Relaxed structures from a DFT study of Y on Si's site paired with one Si vacancy in YSi (Cmcm)

They can include metastable forms and reference structures, such as a clean host or a free molecule. Learned potentials proposed many of the starting structures, and made any amorphous part.

A periodic cell (Si46Y49), relaxed in r2SCAN:
95
Lattice="-8.57 -10.5623 0 8.57 -10.5623 0 -8.57 0 11.5222" pbc="T T T"
Y -2.142 -14.357 0.92
Si -2.143 -11.382 0.9
Y -4.268 -9.119 0.915
Y -0.018 -9.119 0.914
Si -4.279 -6.095 0.95
Si -0.006 -6.095 0.949
Y -0.016 -19.649 0.973
Si -4.29 -16.659 0.968
Si 0.006 -16.659 0.969
Y 2.159 -14.377 0.972
Si -6.466 -11.363 0.994
Si 2.181 -11.364 0.994
Si 6.427 -11.363 0.963
Y 4.3 -9.087 0.972
Y -2.143 -3.809 0.954
Y 2.125 -3.815 0.971
Si -2.143 -9.79 2.833
Si -2.143 -20.328 2.877
Y -2.142 -17.324 2.871
Si -4.286 -15.052 2.877
Si 0.001 -15.051 2.877
Y -4.276 -12.055 2.881
Y -0.01 -12.055 2.881
Y -8.591 -12.046 2.904
Y 4.305 -12.046 2.904
Si -6.426 -9.757 2.881
Si 2.139 -9.757 2.88
Y -6.418 -6.771 2.883
Y -2.143 -6.774 2.868
Y 2.134 -6.771 2.882
Si -4.274 -4.492 2.881
Si -0.011 -4.492 2.88
Y -4.276 -19.632 4.797
Si -4.286 -16.636 4.802
Si 0.001 -16.636 4.803
Y -6.437 -14.354 4.796
Y -2.143 -14.363 4.808
Si -6.43 -11.369 4.798
Si -2.142 -11.36 4.802
Si 2.145 -11.368 4.799
Si -10.713 -11.336 4.846
Y -8.58 -9.07 4.798
Y -4.264 -9.08 4.775
Y -0.021 -9.08 4.775
Si -4.274 -6.071 4.799
Si -0.011 -6.072 4.798
Y -6.418 -3.792 4.797
Y -2.142 -3.79 4.811
Y -6.445 -17.311 6.707
Si -8.576 -15.031 6.729
Si -4.29 -15.03 6.71
Y -4.27 -12.039 6.706
Y -0.015 -12.039 6.707
Si -6.389 -9.762 6.684
Si -2.142 -9.763 6.717
Si 2.104 -9.762 6.685
Y -2.142 -6.755 6.725
Y -6.41 -6.748 6.708
Si -8.565 -4.467 6.711
Si -4.278 -4.468 6.729
Y -2.143 -17.331 6.76
Y -8.587 -12.007 6.764
Si -10.714 -9.744 6.778
Y -4.269 -1.444 6.764
Si -8.57 -16.645 8.635
Si -4.305 -16.583 8.633
Y -2.143 -14.351 8.642
Y -6.42 -14.35 8.64
Si -6.393 -11.341 8.624
Si -2.142 -11.348 8.642
Y -4.274 -9.077 8.637
Y -0.011 -9.077 8.637
Y -13.05 -8.963 8.572
Y -8.376 -8.963 8.571
Si -4.284 -6.082 8.635
Si -8.551 -6.021 8.633
Y -6.435 -3.787 8.641
Si -6.463 -0.777 8.625
Y -10.712 -14.359 8.686
Y -10.712 -10.562 9.599
Y -10.713 -6.767 10.515
Y -10.712 -17.337 10.559
Y -6.436 -17.338 10.561
Si -8.55 -15.105 10.569
Si -4.285 -15.043 10.566
Y -13.049 -12.161 10.63
Y -8.377 -12.162 10.629
Y -4.274 -12.049 10.564
Si -15.032 -9.785 10.577
Si -6.393 -9.786 10.576
Si -2.143 -9.777 10.56
Y -6.419 -6.776 10.56
Si -8.571 -4.48 10.566
Si -4.304 -4.542 10.569
Y -8.581 -1.486 10.565

A periodic cell (Si46Y49), relaxed in r2SCAN:
95
Lattice="-8.57 -10.5623 0 8.57 -10.5623 0 -8.57 0 11.5222" pbc="T T T"
Si -4.282 -16.64 0.937
Si 6.43 -11.332 0.949
Y 2.155 -3.784 0.947
Y 0.013 -19.633 0.95
Si 0.014 -16.643 0.952
Y -2.134 -14.377 0.954
Y 2.126 -14.327 0.992
Si -6.431 -11.357 0.965
Si -2.145 -11.409 1.031
Si 2.143 -11.339 0.977
Y 4.279 -9.072 0.953
Si -4.314 -5.981 1.024
Si -0.007 -6.031 0.963
Y -2.155 -3.75 1.005
Y -4.39 -9.03 1.063
Y 0.107 -9.037 1.093
Si -4.278 -15.066 2.844
Y -2.149 -6.786 2.817
Si -2.138 -20.329 2.869
Y -2.139 -17.339 2.87
Si -0.011 -15.064 2.899
Y -4.285 -12.065 2.894
Y -0.008 -12.066 2.914
Y -8.567 -12.045 2.874
Y 4.287 -12.033 2.9
Si -6.452 -9.775 2.909
Si -2.147 -9.799 2.867
Si 2.168 -9.771 2.914
Y -6.44 -6.764 2.892
Y 2.148 -6.763 2.868
Si -4.3 -4.465 2.94
Si 0.014 -4.473 2.878
Y -4.272 -19.649 4.816
Si -0.022 -16.656 4.825
Si -4.276 -16.646 4.783
Y -6.4 -14.374 4.796
Y -2.163 -14.38 4.82
Si -10.705 -11.377 4.753
Si -6.422 -11.383 4.794
Si -2.147 -11.366 4.843
Si 2.131 -11.393 4.801
Y -8.584 -9.087 4.815
Y -4.271 -9.087 4.796
Y -0.019 -9.086 4.793
Si -4.279 -6.09 4.808
Si 0 -6.092 4.785
Y -6.442 -3.81 4.822
Y -2.131 -3.822 4.786
Y -6.416 -17.345 6.663
Si -8.552 -15.07 6.712
Si -4.283 -15.095 6.692
Y -8.559 -12.078 6.681
Y -4.28 -12.065 6.732
Y -0.016 -12.053 6.726
Si -10.71 -9.813 6.722
Si -6.394 -9.782 6.688
Si -2.144 -9.77 6.734
Si 2.105 -9.791 6.68
Y -6.434 -6.766 6.735
Y -2.127 -6.776 6.734
Si -8.584 -4.475 6.728
Si -4.28 -4.512 6.721
Y -4.288 -1.519 6.673
Y -2.186 -17.358 6.766
Y -12.954 -9.115 8.5
Y -8.467 -9.044 8.496
Si -8.505 -16.65 8.642
Y -10.698 -14.383 8.628
Y -6.377 -14.378 8.639
Y -2.19 -14.326 8.636
Si -10.715 -11.43 8.557
Si -6.425 -11.367 8.628
Y -4.292 -9.075 8.643
Y 0.02 -9.074 8.64
Si -4.283 -6.078 8.644
Si -8.618 -6.032 8.631
Y -6.419 -3.787 8.638
Si -6.436 -0.807 8.625
Si -2.142 -11.346 8.659
Y -10.695 -17.329 10.549
Y -10.694 -9.478 10.542
Si -4.276 -4.487 10.548
Y -6.359 -17.325 10.594
Si -8.552 -15.044 10.557
Si -4.318 -14.97 10.636
Y -8.547 -12.051 10.559
Y -12.868 -12.048 10.555
Y -4.295 -12.029 10.566
Si -14.977 -9.775 10.555
Si -6.454 -9.764 10.559
Si -2.14 -9.761 10.56
Y -6.457 -6.763 10.552
Y -10.815 -6.486 10.568
Si -8.566 -4.449 10.559
Y -8.57 -1.478 10.563

A periodic cell (Si46Y49), relaxed in r2SCAN:
95
Lattice="-8.57 -10.5623 0 8.57 -10.5623 0 -8.57 0 11.5222" pbc="T T T"
Y -0.009 -19.644 0.938
Si -6.424 -11.351 0.939
Si 6.41 -11.347 0.936
Si -4.283 -16.632 0.968
Si -0.01 -16.645 0.958
Y -2.138 -14.373 0.97
Y 2.114 -14.337 0.959
Si -2.116 -11.413 1.037
Si 2.146 -11.335 1.021
Y -4.352 -9.053 1.034
Y 4.264 -9.068 0.989
Si -4.309 -6.031 0.968
Si 0.019 -6.025 0.978
Y -2.146 -3.766 0.96
Y 2.169 -3.778 0.957
Y 0.13 -9.038 1.147
Si -6.446 -9.771 2.84
Y -2.142 -6.787 2.805
Si -2.143 -20.331 2.868
Y -2.143 -17.337 2.885
Si -4.275 -15.063 2.899
Si -0.009 -15.063 2.9
Y -4.274 -12.068 2.901
Y 0 -12.069 2.948
Y -8.575 -12.046 2.853
Y 4.29 -12.045 2.888
Si -2.138 -9.803 2.873
Y -6.437 -6.758 2.852
Y 2.155 -6.752 2.91
Si -4.296 -4.475 2.876
Si 0.012 -4.472 2.874
Si 2.176 -9.767 2.979
Si -6.424 -11.373 4.739
Y -4.255 -19.651 4.838
Si -4.271 -16.653 4.827
Si -0.005 -16.646 4.813
Y -6.427 -14.362 4.809
Y -2.146 -14.378 4.849
Si -10.699 -11.371 4.751
Si 2.147 -11.383 4.834
Y -8.562 -9.082 4.776
Y -4.281 -9.08 4.759
Y -0.024 -9.09 4.821
Si -4.277 -6.08 4.774
Si -0.013 -6.093 4.786
Y -6.426 -3.803 4.807
Y -2.139 -3.817 4.763
Si -2.16 -11.374 4.859
Y -8.536 -12.07 6.612
Si -6.385 -9.785 6.602
Y -6.44 -17.333 6.724
Si -8.579 -15.072 6.699
Si -4.302 -15.04 6.725
Y -4.331 -12.043 6.689
Y -0.02 -12.044 6.741
Si -10.674 -9.797 6.748
Si -2.174 -9.771 6.74
Si 2.117 -9.779 6.715
Y -6.412 -6.767 6.715
Y -2.155 -6.782 6.717
Si -8.558 -4.479 6.731
Si -4.275 -4.502 6.705
Y -4.265 -1.503 6.696
Y -2.128 -17.36 6.799
Si -10.628 -11.466 8.531
Y -8.352 -9.082 8.477
Y -12.941 -9.046 8.538
Si -8.579 -16.655 8.64
Si -4.31 -16.598 8.628
Y -10.699 -14.386 8.628
Y -6.461 -14.398 8.636
Y -2.159 -14.328 8.634
Y -4.362 -9.097 8.645
Y -0.014 -9.083 8.643
Si -4.284 -6.091 8.642
Si -8.549 -6.048 8.63
Y -6.401 -3.781 8.638
Si -6.429 -0.791 8.633
Si -2.217 -11.35 8.659
Y -12.839 -12.038 10.546
Si -14.985 -9.777 10.548
Y -10.574 -9.535 10.508
Y -8.582 -1.475 10.549
Y -10.725 -17.338 10.564
Y -6.426 -17.327 10.559
Si -8.582 -15.054 10.564
Si -4.325 -15.007 10.564
Y -8.495 -12.063 10.609
Y -4.346 -12.03 10.604
Si -6.461 -9.765 10.646
Si -2.175 -9.767 10.558
Y -6.439 -6.774 10.565
Y -10.724 -6.52 10.562
Si -8.537 -4.451 10.559
Si -4.271 -4.48 10.561

A periodic cell (Si46Y49), relaxed in r2SCAN:
95
Lattice="-8.57 -10.5623 0 8.57 -10.5623 0 -8.57 0 11.5222" pbc="T T T"
Si -4.281 -16.636 0.941
Si 6.429 -11.337 0.946
Y 2.15 -3.783 0.948
Y 0.015 -19.638 0.958
Si 0.023 -16.647 0.959
Y -2.122 -14.376 0.958
Y 2.163 -14.36 1.002
Si -6.432 -11.358 0.969
Si -2.139 -11.407 1.032
Si 2.152 -11.361 0.971
Y 4.279 -9.076 0.952
Si -0.028 -6.03 0.956
Y -2.169 -3.755 1.035
Y -4.401 -9.043 1.088
Y 0.107 -9.048 1.09
Si -4.331 -6.019 1.059
Y -2.169 -6.795 2.823
Si -2.138 -20.328 2.867
Y -2.133 -17.336 2.861
Si -4.277 -15.066 2.867
Si 0.008 -15.067 2.892
Y -4.282 -12.072 2.91
Y 0.002 -12.073 2.911
Y 4.288 -12.052 2.865
Y -8.575 -12.049 2.87
Si -6.457 -9.786 2.918
Si -2.144 -9.803 2.87
Si 2.169 -9.778 2.908
Y -6.431 -6.776 2.918
Y 2.14 -6.764 2.853
Si -4.3 -4.488 2.93
Si 0.003 -4.477 2.873
Y -4.271 -19.66 4.784
Si -4.281 -16.654 4.755
Si -0.011 -16.657 4.823
Y -6.432 -14.369 4.779
Y -2.138 -14.383 4.821
Si -10.711 -11.374 4.754
Si -6.428 -11.389 4.801
Si -2.141 -11.375 4.848
Si 2.141 -11.389 4.799
Y -8.585 -9.09 4.812
Y -4.271 -9.097 4.816
Y -0.016 -9.09 4.788
Si -4.281 -6.092 4.845
Si -0.011 -6.094 4.777
Y -6.432 -3.807 4.821
Y -2.138 -3.82 4.779
Y -6.431 -17.338 6.682
Si -8.562 -15.067 6.708
Si -4.3 -15.05 6.671
Y -8.566 -12.073 6.69
Y -4.282 -12.053 6.735
Y -0.006 -12.049 6.73
Si -10.714 -9.805 6.731
Si -6.4 -9.778 6.692
Si -2.138 -9.766 6.734
Si 2.112 -9.786 6.681
Y -6.431 -6.764 6.747
Y -2.133 -6.774 6.739
Si -8.567 -4.478 6.727
Si -4.278 -4.504 6.734
Y -4.283 -1.509 6.691
Y -2.169 -17.358 6.778
Si -4.331 -16.581 8.542
Y -12.973 -9.043 8.511
Y -8.462 -9.048 8.509
Si -8.547 -16.647 8.642
Y -10.692 -14.377 8.642
Y -6.406 -14.361 8.598
Y -2.169 -14.318 8.566
Si -10.709 -11.409 8.568
Si -6.418 -11.361 8.629
Y -4.291 -9.076 8.648
Y 0.015 -9.076 8.642
Si -8.598 -6.03 8.645
Si -6.432 -0.796 8.631
Si -2.141 -11.337 8.655
Si -4.282 -6.074 8.659
Y -6.42 -3.784 8.652
Y -10.696 -17.329 10.561
Y -6.369 -17.325 10.561
Si -8.509 -15.048 10.561
Y -8.537 -12.057 10.561
Y -12.865 -12.044 10.561
Y -4.277 -12.005 10.561
Si -14.979 -9.767 10.561
Si -6.447 -9.768 10.561
Si -2.139 -9.759 10.562
Y -10.705 -9.451 10.559
Y -6.452 -6.766 10.561
Y -10.868 -6.384 10.562
Si -4.271 -4.484 10.561
Si -8.59 -4.436 10.562
Y -8.574 -1.479 10.562

A periodic cell (Si46Y49), relaxed in r2SCAN:
95
Lattice="-8.57 -10.5623 0 8.57 -10.5623 0 -8.57 0 11.5222" pbc="T T T"
Si 6.429 -11.348 0.941
Y -0.008 -19.637 0.958
Si -4.279 -16.638 1.028
Si -0.031 -16.644 0.955
Y -2.187 -14.384 1.012
Y 2.1 -14.348 0.951
Si -2.142 -11.432 1.046
Si 2.147 -11.359 0.97
Si -6.429 -11.35 0.97
Y 4.281 -9.074 0.96
Si -4.306 -6.028 0.953
Si 0.055 -6.034 0.967
Y -2.121 -3.773 0.954
Y 2.22 -3.781 1
Y -4.394 -9.047 1.071
Y 0.131 -9.04 1.086
Y -2.128 -6.791 2.78
Si -4.296 -4.48 2.85
Si -2.143 -20.344 2.876
Y -2.158 -17.35 2.906
Si -4.276 -15.089 2.941
Si -0.021 -15.066 2.893
Y -8.568 -12.051 2.867
Y -4.283 -12.076 2.911
Y -0.001 -12.073 2.916
Y 4.291 -12.052 2.87
Si -6.463 -9.773 2.905
Si -2.135 -9.797 2.854
Si 2.177 -9.788 2.919
Y -6.449 -6.764 2.858
Y 2.176 -6.776 2.904
Si 0.032 -4.477 2.869
Si -4.274 -6.098 4.721
Y -2.138 -3.824 4.745
Y -4.269 -19.663 4.841
Si -0.005 -16.656 4.821
Y -6.427 -14.372 4.813
Si -10.709 -11.377 4.754
Si -6.427 -11.389 4.795
Si -2.139 -11.377 4.847
Si 2.143 -11.389 4.804
Y -8.583 -9.091 4.811
Y -4.269 -9.101 4.76
Y -0.013 -9.091 4.789
Si -0.004 -6.094 4.779
Y -6.427 -3.81 4.788
Si -4.274 -16.66 4.88
Y -2.138 -14.386 4.855
Y -6.449 -17.326 6.742
Si -8.591 -15.067 6.707
Y -8.57 -12.074 6.684
Y -4.279 -12.052 6.73
Y 0.002 -12.052 6.733
Si -10.705 -9.798 6.747
Si -6.392 -9.789 6.681
Si -2.142 -9.782 6.725
Si 2.106 -9.773 6.695
Y -6.395 -6.776 6.697
Y -2.158 -6.788 6.694
Si -8.538 -4.477 6.731
Si -4.276 -4.526 6.659
Y -4.284 -1.514 6.689
Y -2.128 -17.354 6.821
Si -4.296 -15.042 6.751
Y -12.966 -9.047 8.529
Y -8.438 -9.04 8.514
Si -8.601 -16.644 8.645
Si -4.306 -16.591 8.648
Y -10.757 -14.386 8.588
Y -6.47 -14.348 8.65
Y -2.121 -14.335 8.647
Si -10.712 -11.436 8.553
Si -6.423 -11.36 8.63
Y -4.289 -9.074 8.641
Y -0.009 -9.074 8.643
Si -4.279 -6.076 8.573
Si -8.515 -6.034 8.633
Y -6.35 -3.782 8.6
Si -6.43 -0.788 8.63
Si -2.141 -11.348 8.66
Y -10.781 -17.312 10.561
Y -6.438 -17.324 10.562
Si -8.65 -15.045 10.561
Si -4.32 -15.015 10.562
Y -8.567 -12.058 10.561
Y -12.862 -11.973 10.561
Y -4.292 -12.042 10.562
Si -14.997 -9.76 10.561
Si -6.445 -9.762 10.561
Si -2.145 -9.762 10.561
Y -10.689 -9.509 10.557
Y -6.359 -6.747 10.561
Y -10.687 -6.506 10.562
Si -8.461 -4.447 10.562
Y -8.551 -1.482 10.562

A periodic cell (Si46Y49), relaxed in r2SCAN:
95
Lattice="-8.57 -10.5623 0 8.57 -10.5623 0 -8.57 0 11.5222" pbc="T T T"
Y -0.014 -19.642 0.948
Si 6.405 -11.346 0.939
Si -4.281 -16.641 0.96
Si -0.005 -16.641 0.959
Y -2.132 -14.379 0.975
Y 2.118 -14.338 0.968
Si -6.432 -11.35 0.956
Si -2.124 -11.435 1.044
Y 4.252 -9.082 1.01
Si -4.309 -6.031 0.969
Si 0.019 -6.035 0.968
Y -2.153 -3.766 0.967
Y 2.17 -3.78 0.96
Si 2.167 -11.359 1.056
Y 0.169 -9.055 1.101
Y -4.382 -9.049 1.062
Y -2.136 -6.797 2.793
Si -2.15 -20.334 2.871
Y -2.142 -17.343 2.878
Si -4.271 -15.066 2.892
Si -0.005 -15.071 2.903
Y -4.273 -12.068 2.9
Y 0.021 -12.071 2.938
Y 4.281 -12.059 2.904
Y -8.582 -12.047 2.856
Si -6.458 -9.778 2.886
Si -2.126 -9.801 2.851
Y -6.44 -6.769 2.875
Y 2.158 -6.775 2.868
Si -4.296 -4.49 2.884
Si 0.01 -4.481 2.868
Si 2.184 -9.805 2.963
Si -6.426 -11.392 4.739
Y -4.263 -19.652 4.829
Si -4.274 -16.656 4.818
Si -0.007 -16.655 4.823
Y -6.426 -14.382 4.772
Y -2.139 -14.386 4.84
Si -10.706 -11.373 4.755
Si -2.136 -11.373 4.845
Y -8.584 -9.09 4.803
Y -4.263 -9.09 4.77
Y -0.014 -9.09 4.797
Si -4.274 -6.094 4.782
Si -0.007 -6.093 4.777
Y -6.426 -3.819 4.828
Y -2.139 -3.824 4.76
Si 2.144 -11.392 4.861
Si -6.387 -9.804 6.637
Y -6.44 -17.332 6.725
Si -8.575 -15.071 6.697
Si -4.296 -15.052 6.716
Y -8.549 -12.071 6.662
Y -4.289 -12.059 6.696
Y -0.012 -12.047 6.744
Si -10.696 -9.801 6.749
Si -2.151 -9.772 6.729
Si 2.112 -9.778 6.715
Y -6.412 -6.776 6.732
Y -2.142 -6.781 6.721
Si -8.559 -4.481 6.732
Si -4.271 -4.504 6.708
Y -4.273 -1.506 6.7
Y -2.136 -17.36 6.807
Si -6.403 -11.359 8.544
Y -8.401 -9.055 8.499
Y -12.951 -9.049 8.538
Si -8.575 -16.641 8.641
Si -4.309 -16.594 8.631
Y -10.701 -14.378 8.625
Y -6.452 -14.338 8.632
Y -2.153 -14.328 8.632
Si -10.694 -11.435 8.556
Y -4.318 -9.082 8.589
Si -4.281 -6.079 8.64
Si -8.551 -6.035 8.632
Y -6.4 -3.78 8.64
Si -6.432 -0.788 8.644
Si -2.165 -11.346 8.661
Y -0.014 -9.08 8.652
Y -10.723 -17.337 10.561
Y -6.428 -17.322 10.561
Si -8.579 -15.026 10.561
Si -4.322 -14.995 10.561
Y -12.861 -12.049 10.561
Y -8.455 -11.989 10.561
Y -4.362 -12.007 10.561
Si -14.988 -9.772 10.561
Si -2.206 -9.762 10.561
Y -10.638 -9.521 10.562
Y -6.441 -6.721 10.561
Y -10.714 -6.51 10.561
Si -4.27 -4.478 10.561
Si -8.538 -4.439 10.561
Y -8.575 -1.472 10.561

A periodic cell (Si46Y49), relaxed in r2SCAN:
95
Lattice="-8.57 -10.5623 0 8.57 -10.5623 0 -8.57 0 11.5222" pbc="T T T"
Y -0.002 -19.642 0.947
Si -6.424 -11.354 0.917
Si 6.429 -11.347 0.948
Y 2.168 -3.792 0.936
Si -4.281 -16.64 0.959
Si -0.012 -16.644 0.965
Y -2.144 -14.359 0.972
Y 2.115 -14.358 0.998
Si 2.142 -11.364 1.033
Si -2.142 -11.348 1.006
Y -4.334 -9.057 1.019
Y 4.276 -9.082 0.968
Si -4.312 -6.032 0.977
Si 0.018 -6.041 0.972
Y -2.14 -3.773 0.97
Y 0.104 -9.053 1.129
Y -2.147 -6.787 2.82
Si -2.131 -20.331 2.874
Y -2.143 -17.341 2.888
Si -4.279 -15.067 2.89
Si -0.02 -15.058 2.899
Y -8.555 -12.054 2.853
Y -4.3 -12.061 2.901
Y -0.024 -12.064 2.937
Y 4.298 -12.044 2.898
Si -6.444 -9.783 2.859
Si -2.161 -9.794 2.895
Si 2.173 -9.777 2.939
Y -6.441 -6.769 2.888
Y 2.157 -6.767 2.889
Si -4.291 -4.472 2.88
Si 0.017 -4.485 2.871
Y -4.249 -19.653 4.833
Si -4.273 -16.652 4.823
Si -0.013 -16.641 4.814
Y -6.425 -14.36 4.804
Y -2.157 -14.375 4.84
Si -10.688 -11.369 4.754
Si -6.443 -11.362 4.753
Si 2.135 -11.377 4.817
Y -8.55 -9.092 4.763
Y -4.338 -9.084 4.78
Y -0.031 -9.091 4.811
Si -4.273 -6.078 4.779
Si -0.006 -6.093 4.785
Y -6.432 -3.795 4.796
Y -2.128 -3.816 4.76
Si -2.177 -11.368 4.855
Y -6.438 -17.337 6.72
Si -8.575 -15.076 6.704
Si -4.298 -15.038 6.728
Y -8.522 -12.083 6.686
Y -4.35 -12.033 6.729
Y -0.023 -12.041 6.729
Si -2.225 -9.767 6.735
Si 2.112 -9.78 6.696
Y -2.156 -6.783 6.716
Y -6.405 -6.643 6.709
Si -8.567 -4.458 6.726
Si -4.268 -4.482 6.701
Y -4.278 -1.502 6.675
Y -2.123 -17.365 6.8
Si -10.624 -9.789 6.766
Y -8.188 -9.045 8.355
Si -10.708 -11.51 8.523
Y -12.952 -9.054 8.528
Si -8.575 -16.658 8.642
Si -4.306 -16.604 8.63
Y -10.701 -14.402 8.628
Y -6.451 -14.355 8.641
Y -2.154 -14.336 8.637
Y -0.016 -9.087 8.632
Si -4.279 -6.068 8.645
Si -8.554 -6.04 8.628
Y -6.401 -3.772 8.639
Si -6.433 -0.789 8.621
Si -6.401 -11.39 8.701
Si -2.172 -11.351 8.657
Y -4.355 -9.08 8.68
Y -10.499 -9.499 10.372
Y -12.845 -12.033 10.544
Si -14.985 -9.774 10.542
Y -6.439 -6.782 10.546
Y -8.575 -1.479 10.546
Y -10.719 -17.342 10.56
Y -6.428 -17.33 10.562
Si -8.582 -15.063 10.57
Si -4.321 -15.021 10.571
Y -8.528 -12.082 10.578
Y -4.307 -12.054 10.592
Si -6.463 -9.805 10.606
Si -2.163 -9.77 10.556
Y -10.729 -6.522 10.572
Si -8.539 -4.456 10.557
Si -4.268 -4.479 10.562
